Relaxed structures from a DFT study of gaseous ZnEt(tBu); name: (tert-butyl)(ethyl)zinc

They can include metastable forms and fragments. An ion may have rearranged or come apart. Learned potentials proposed many of the starting structures.

The neutral form of ZnEt(tBu) (6 C, 14 H and 1 Zn atoms, singlet), relaxed in ωB97X-D3(BJ):
21
pbc="F F F"
Zn 0.065 -0.155 0.778
C 0.55 -2.658 2.265
C 0.31 -1.149 2.445
H -0.293 -3.15 1.751
H 0.683 -3.177 3.23
H 1.452 -2.863 1.664
H 1.155 -0.698 2.997
H -0.577 -0.983 3.083
C 0.059 -0.085 -2.102
C -0.184 0.845 -0.903
C 0.809 2.016 -0.965
C -1.617 1.396 -0.976
H -0.642 -0.937 -2.116
H 1.083 -0.497 -2.109
H -0.076 0.462 -3.056
H 0.667 2.728 -0.133
H 0.683 2.588 -1.906
H 1.858 1.674 -0.934
H -1.772 1.961 -1.917
H -1.84 2.088 -0.144
H -2.373 0.593 -0.953

The cation of ZnEt(tBu) (6 C, 14 H and 1 Zn atoms, charge +1, doublet), relaxed in ωB97X-D3(BJ):
21
pbc="F F F"
Zn 0.055 -0.159 0.747
C 1.108 -2.525 2.117
C 0.471 -1.163 2.385
H 0.448 -3.19 1.538
H 1.311 -3.026 3.078
H 2.068 -2.442 1.585
H 1.127 -0.49 2.96
H -0.493 -1.238 2.913
C -0.24 -0.171 -2.077
C -0.399 0.93 -1.058
C 0.678 1.986 -1.02
C -1.807 1.38 -0.752
H -0.958 -0.995 -1.938
H 0.785 -0.57 -2.125
H -0.453 0.266 -3.074
H 0.597 2.655 -0.149
H 0.549 2.625 -1.918
H 1.695 1.568 -1.079
H -2.166 1.962 -1.625
H -1.866 2.053 0.117
H -2.51 0.542 -0.626

The anion of ZnEt(tBu) (6 C, 14 H and 1 Zn atoms, charge -1, doublet), relaxed in ωB97X-D3(BJ):
21
pbc="F F F"
Zn 0.369 -1.023 0.031
C 0.626 -2.424 2.757
C 0.098 -1.175 2.042
H 0.176 -3.343 2.341
H 0.431 -2.43 3.85
H 1.716 -2.533 2.621
H 0.548 -0.266 2.492
H -0.994 -1.077 2.216
C 0.03 0.39 -2.641
C -0.088 0.613 -1.135
C 0.855 1.744 -0.716
C -1.527 1.012 -0.793
H -0.639 -0.418 -2.988
H 1.055 0.099 -2.93
H -0.233 1.31 -3.215
H 0.789 1.956 0.367
H 0.621 2.696 -1.249
H 1.91 1.501 -0.938
H -1.839 1.939 -1.331
H -1.654 1.206 0.288
H -2.249 0.223 -1.07
